Relaxed structures: I4/mcm CoSn2(110) on Fm-3m La(100)

3 cells of CoSn2(110) on 5 of La(100), with [001] along [001]; the film is strained by −1.5% and −3.0% in the plane and +1.5% along its normal. The learned potential PET-MAD placed the film on the substrate, for up to three pairs of terminations. DFT then relaxed up to 6 Å on each side of the interface, with the rest of the substrate held and the rest of the film rigid, and the same atoms of each slab alone.

The interface (18 Co, 25 La and 36 Sn atoms), relaxed in r2SCAN+rVV10:
79
Lattice="3.7156 3.7156 0 -11.1469 7.4313 0 0 0 38.4" pbc="T T F"
La -3.711 3.695 7.233
La 0.005 3.695 7.233
La -7.427 7.411 7.233
La -3.711 7.411 7.233
La -7.427 11.127 7.233
La -1.851 1.846 9.582
La -5.566 5.562 9.582
La -1.851 5.562 9.582
La -9.282 9.277 9.582
La -5.566 9.277 9.582
La 0 0 12.299
La -3.716 3.716 12.299
La 0 3.716 12.299
La -7.431 7.431 12.299
La -3.716 7.431 12.299
La -1.786 1.778 14.512
La 1.823 1.889 14.528
La -5.628 5.664 14.837
La -1.434 5.133 15.341
La -5.969 9.69 15.355
La -3.7 7.4 17.512
La -1.482 1.464 17.6
La 1.444 2.255 17.588
La -3.719 3.708 17.567
La -7.446 7.43 17.598
Sn -0.738 4.441 18.909
Sn -6.736 10.433 18.924
Sn -5.582 5.566 19.324
Co -0.013 1.857 20.086
Co 1.842 3.713 20.096
Co -3.106 5.006 20.13
Co -8.067 6.137 20.13
Co -1.307 6.808 20.13
Co -6.152 8.051 20.128
Sn -2.515 2.499 20.624
Sn -8.662 8.646 20.628
Sn -3.73 7.43 20.825
Sn -0.424 0.408 22.257
Sn 0.394 3.305 22.257
Sn -4.544 4.528 22.301
Sn -1.64 5.34 22.297
Sn -6.631 6.615 22.3
Sn -5.82 9.519 22.298
Sn -2.487 2.47 23.743
Sn -8.689 8.673 23.742
Sn -3.73 7.429 23.78
Co -0.014 1.855 24.547
Co 1.843 3.715 24.541
Co -3.111 4.953 24.541
Co -8.065 6.192 24.541
Co -1.252 6.809 24.547
Co -6.207 8.048 24.547
Sn -0.635 4.332 25.309
Sn -5.589 5.571 25.309
Sn -6.827 10.525 25.309
Sn -1.474 1.456 26.785
Sn 1.44 2.258 26.785
Sn -3.515 3.496 26.785
Sn -2.713 6.41 26.785
Sn -7.667 7.648 26.785
Sn -4.753 8.45 26.785
Sn -0.634 4.333 28.308
Sn -5.589 5.572 28.308
Sn -6.827 10.526 28.308
Co -0.015 1.858 28.961
Co 1.845 3.714 28.961
Co -3.109 4.953 28.961
Co -8.063 6.191 28.961
Co -1.254 6.812 28.961
Co -6.208 8.051 28.961
Sn -2.493 2.476 29.869
Sn -3.732 7.43 29.869
Sn -8.686 8.669 29.869
Sn -0.46 0.444 31.313
Sn 0.431 3.272 31.316
Sn -4.524 4.51 31.316
Sn -1.698 5.398 31.313
Sn -6.652 6.636 31.313
Sn -5.762 9.465 31.316

The strained slab of I4/mcm CoSn2(110) alone (18 Co and 36 Sn atoms), relaxed in r2SCAN+rVV10:
54
Lattice="3.7156 3.7156 0 -11.1469 7.4313 0 0 0 25.6" pbc="T T F"
Sn -0.631 4.33 6.697
Sn -5.585 5.568 6.697
Sn -6.824 10.522 6.697
Co -0.01 1.852 7.735
Co 1.846 3.709 7.733
Co -3.108 4.947 7.733
Co -8.062 6.186 7.733
Co -1.249 6.806 7.735
Co -6.203 8.044 7.735
Sn -2.487 2.47 8.055
Sn -3.726 7.425 8.055
Sn -8.68 8.663 8.055
Sn -0.416 0.4 9.828
Sn 0.394 3.304 9.829
Sn -4.561 4.543 9.829
Sn -1.655 5.354 9.828
Sn -6.609 6.593 9.828
Sn -5.799 9.497 9.829
Sn -2.489 2.472 11.225
Sn -3.727 7.426 11.225
Sn -8.681 8.664 11.225
Co -0.01 1.852 12.072
Co 1.847 3.711 12.066
Co -3.108 4.949 12.066
Co -8.062 6.188 12.066
Co -1.249 6.806 12.072
Co -6.203 8.044 12.072
Sn -0.631 4.329 12.834
Sn -5.585 5.567 12.834
Sn -6.824 10.522 12.834
Sn -1.471 1.452 14.31
Sn 1.443 2.254 14.31
Sn -3.511 3.493 14.31
Sn -2.71 6.406 14.31
Sn -7.664 7.645 14.31
Sn -4.75 8.447 14.31
Sn -0.631 4.33 15.833
Sn -5.585 5.568 15.833
Sn -6.824 10.522 15.833
Co -0.012 1.854 16.487
Co 1.848 3.711 16.486
Co -3.106 4.949 16.486
Co -8.06 6.188 16.486
Co -1.251 6.808 16.487
Co -6.205 8.047 16.487
Sn -2.49 2.472 17.395
Sn -3.728 7.426 17.395
Sn -8.682 8.665 17.395
Sn -0.456 0.44 18.838
Sn 0.434 3.268 18.842
Sn -4.52 4.507 18.842
Sn -1.695 5.394 18.838
Sn -6.649 6.633 18.838
Sn -5.759 9.461 18.842

The interface (18 Co, 25 La and 36 Sn atoms), relaxed in r2SCAN+rVV10:
79
Lattice="3.7156 3.7156 0 -11.1469 7.4313 0 0 0 38.4" pbc="T T F"
La -3.711 3.695 6.658
La 0.005 3.695 6.658
La -7.427 7.411 6.658
La -3.711 7.411 6.658
La -7.427 11.127 6.658
La -1.851 1.846 9.006
La -5.566 5.562 9.006
La -1.851 5.562 9.006
La -9.282 9.277 9.006
La -5.566 9.277 9.006
La 0 0 11.724
La -3.716 3.716 11.724
La 0 3.716 11.724
La -7.431 7.431 11.724
La -3.716 7.431 11.724
La -5.637 5.626 14.029
La -2.146 2.167 14.499
La -8.913 8.928 14.47
La -5.436 9.161 14.529
La -2.231 5.952 14.797
La 0.153 3.578 15.996
Sn -4.226 4.235 16.7
La -7.368 11.096 17.061
La -6.822 6.835 17.349
La -2.358 2.377 18.669
La -2.843 6.572 18.786
Sn 1.092 2.636 18.958
Sn -5.295 9.026 19.072
Sn -5.721 5.732 20.296
Sn -0.849 4.584 20.417
Sn -7.086 10.823 20.365
Co -0.139 2.069 21.306
Co 1.668 3.868 21.302
Co -8.159 6.33 21.337
Co -6.315 8.171 21.334
Co -3.278 5.079 21.375
Co -1.351 7.011 21.373
Sn -3.834 7.564 21.939
Sn -8.786 8.805 21.861
Sn -2.607 2.623 21.966
Sn -0.542 0.561 23.49
Sn 0.278 3.457 23.508
Sn -4.697 4.713 23.549
Sn -1.787 5.522 23.514
Sn -6.734 6.752 23.515
Sn -5.922 9.654 23.478
Sn -2.613 2.631 24.992
Sn -3.852 7.585 24.992
Sn -8.806 8.824 24.992
Co -0.135 2.011 25.761
Co 1.722 3.87 25.755
Co -3.232 5.109 25.755
Co -8.187 6.347 25.755
Co -1.374 6.965 25.761
Co -6.328 8.204 25.761
Sn -0.756 4.488 26.523
Sn -5.71 5.727 26.523
Sn -6.949 10.681 26.523
Sn -1.605 1.623 27.972
Sn 1.323 2.409 27.999
Sn -3.631 3.648 27.999
Sn -2.844 6.577 27.972
Sn -7.798 7.816 27.972
Sn -4.869 8.602 27.999
Sn -0.777 4.514 29.703
Sn -5.732 5.753 29.703
Sn -6.97 10.707 29.703
Co -0.142 2.027 30.075
Co 1.708 3.874 30.074
Co -3.246 5.113 30.074
Co -8.2 6.351 30.074
Co -1.381 6.981 30.075
Co -6.335 8.219 30.075
Sn -2.303 2.32 31.424
Sn -3.541 7.275 31.424
Sn -8.495 8.513 31.424
Sn 0.721 3.017 32.381
Sn -4.234 4.255 32.381
Sn -5.472 9.209 32.381

The strained slab of I4/mcm CoSn2(110) alone (18 Co and 36 Sn atoms), relaxed in r2SCAN+rVV10:
54
Lattice="3.7156 3.7156 0 -11.1469 7.4313 0 0 0 26.88" pbc="T T F"
Sn -6.286 10.017 6.508
Sn 0.279 3.448 6.811
Sn -5.283 5.293 7.213
Sn -7.336 7.354 7.371
Sn -0.567 0.582 7.942
Sn -1.551 5.28 8.116
Co -0.951 2.816 9.148
Co 0.916 4.679 9.149
Co -9.143 7.152 9.106
Co -7.142 9.158 9.111
Co -3.861 5.878 9.166
Co -2.149 7.588 9.169
Sn -4.625 8.356 9.217
Sn 1.528 2.199 9.623
Sn -3.392 3.406 9.645
Sn -5.504 5.517 11.149
Sn -7.518 7.529 11.115
Sn -1.326 1.341 11.287
Sn -0.534 4.261 11.276
Sn -6.708 10.438 11.301
Sn -2.584 6.312 11.362
Sn 1.537 2.191 12.741
Sn -3.417 3.429 12.741
Sn -4.656 8.383 12.741
Co -0.939 2.81 13.51
Co -5.893 4.048 13.51
Co 0.918 4.669 13.504
Co -4.036 5.907 13.504
Co -8.991 7.146 13.504
Co -7.132 9.002 13.51
Sn -0.321 0.333 14.272
Sn -1.56 5.287 14.272
Sn -6.514 6.525 14.272
Sn -2.409 2.421 15.722
Sn 0.52 3.208 15.748
Sn -4.435 4.446 15.748
Sn -3.648 7.376 15.722
Sn -8.602 8.614 15.722
Sn -5.673 9.4 15.748
Sn -0.343 0.358 17.452
Sn -1.581 5.312 17.452
Sn -6.535 6.551 17.452
Co -0.946 2.825 17.824
Co -5.9 4.064 17.824
Co 0.904 4.673 17.823
Co -4.05 5.911 17.823
Co -9.004 7.15 17.823
Co -7.139 9.018 17.824
Sn 1.848 1.88 19.174
Sn -3.107 3.119 19.174
Sn -4.345 8.073 19.174
Sn -0.083 3.815 20.13
Sn -5.037 5.054 20.13
Sn -6.276 10.008 20.13

The interface (18 Co, 25 La and 36 Sn atoms), relaxed in r2SCAN+rVV10:
79
Lattice="3.7156 3.7156 0 -11.1469 7.4313 0 0 0 38.4" pbc="T T F"
La -3.711 3.695 6.854
La 0.005 3.695 6.854
La -7.427 7.411 6.854
La -3.711 7.411 6.854
La -7.427 11.127 6.854
La -1.851 1.846 9.203
La -5.566 5.562 9.203
La -1.851 5.562 9.203
La -9.282 9.277 9.203
La -5.566 9.277 9.203
La 0 0 11.92
La -3.716 3.716 11.92
La 0 3.716 11.92
La -7.431 7.431 11.92
La -3.716 7.431 11.92
La -5.687 9.212 14.415
La -1.87 1.951 14.526
La -5.579 5.606 14.536
La -1.774 5.572 14.521
La -9.243 9.302 14.516
La -3.868 7.42 16.734
La -7.46 10.994 16.736
La 0.299 3.588 17.463
La -3.838 4.021 17.478
La -7.702 7.167 17.513
Sn 0.728 1.056 19.73
Sn -1.777 2.743 19.744
Sn -6.383 4.445 19.735
Sn -0.977 5.654 19.743
Sn -5.43 7.271 19.773
Sn -7.592 9.434 19.777
Sn 1.319 3.84 21.109
Sn -3.595 5.035 21.099
Sn -8.436 6.428 21.089
Co -5.993 5.763 22.013
Co -4.134 7.616 22.018
Co -9.102 8.871 22.014
Co -7.249 10.736 22.016
Co -2.977 2.583 22.058
Co -1.137 4.457 22.058
Sn -0.483 2.004 22.723
Sn -1.717 6.95 22.722
Sn -6.614 8.252 22.716
Sn -7.474 5.344 24.247
Sn -9.522 7.394 24.248
Sn 2.428 2.86 24.254
Sn -2.553 4.078 24.266
Sn 0.36 4.882 24.267
Sn -4.575 6.149 24.253
Sn -0.461 2.021 25.748
Sn -1.7 6.975 25.748
Sn -6.654 8.213 25.748
Co -2.938 2.639 26.518
Co -1.081 4.498 26.512
Co -6.035 5.737 26.512
Co -4.176 7.593 26.518
Co -9.13 8.832 26.518
Co -7.273 10.691 26.512
Sn 1.395 3.878 27.34
Sn -3.559 5.117 27.34
Sn -8.513 6.355 27.34
Sn 0.558 0.999 28.734
Sn -1.487 3.045 28.733
Sn -0.68 5.953 28.734
Sn -5.634 7.192 28.734
Sn -2.725 7.999 28.733
Sn -7.68 9.238 28.733
Sn 1.394 3.882 30.476
Sn -3.56 5.12 30.476
Sn -8.515 6.359 30.476
Co -2.942 2.643 30.823
Co -1.084 4.495 30.821
Co -6.038 5.734 30.821
Co -4.18 7.597 30.823
Co -9.134 8.835 30.823
Co -7.276 10.688 30.821
Sn -0.465 2.021 31.824
Sn -1.704 6.975 31.824
Sn -6.658 8.214 31.824

The strained slab of I4/mcm CoSn2(110) alone (18 Co and 36 Sn atoms), relaxed in r2SCAN+rVV10:
54
Lattice="3.7156 3.7156 0 -11.1469 7.4313 0 0 0 25.6" pbc="T T F"
Sn 0.541 0.912 6.704
Sn -1.576 3.022 6.704
Sn -0.697 5.866 6.704
Sn -5.652 7.105 6.704
Sn -2.814 7.976 6.704
Sn -7.769 9.214 6.704
Sn 1.34 3.825 8.168
Sn -3.614 5.063 8.168
Sn -8.568 6.302 8.167
Co -2.994 2.586 9.06
Co -1.136 4.444 9.057
Co -6.09 5.682 9.057
Co -4.233 7.54 9.06
Co -9.187 8.779 9.06
Co -7.329 10.637 9.057
Sn -0.517 1.967 9.703
Sn -1.756 6.921 9.703
Sn -6.71 8.159 9.703
Sn 2.365 2.8 11.27
Sn -2.589 4.038 11.27
Sn 0.316 4.848 11.27
Sn -7.543 5.277 11.27
Sn -4.638 6.087 11.27
Sn -9.592 7.325 11.27
Sn -0.517 1.966 12.761
Sn -1.755 6.92 12.761
Sn -6.71 8.159 12.761
Co -2.993 2.585 13.53
Co -1.136 4.444 13.524
Co -6.09 5.683 13.524
Co -4.231 7.539 13.53
Co -9.186 8.777 13.53
Co -7.329 10.637 13.524
Sn 1.34 3.824 14.353
Sn -3.614 5.062 14.353
Sn -8.568 6.301 14.353
Sn 0.503 0.945 15.747
Sn -1.542 2.99 15.745
Sn -0.736 5.899 15.747
Sn -5.69 7.137 15.747
Sn -2.781 7.944 15.745
Sn -7.735 9.183 15.745
Sn 1.338 3.827 17.488
Sn -3.616 5.066 17.488
Sn -8.57 6.304 17.488
Co -2.997 2.588 17.835
Co -1.139 4.441 17.833
Co -6.093 5.679 17.833
Co -4.236 7.542 17.835
Co -9.19 8.781 17.835
Co -7.332 10.633 17.833
Sn -0.521 1.967 18.837
Sn -1.759 6.921 18.837
Sn -6.713 8.159 18.837
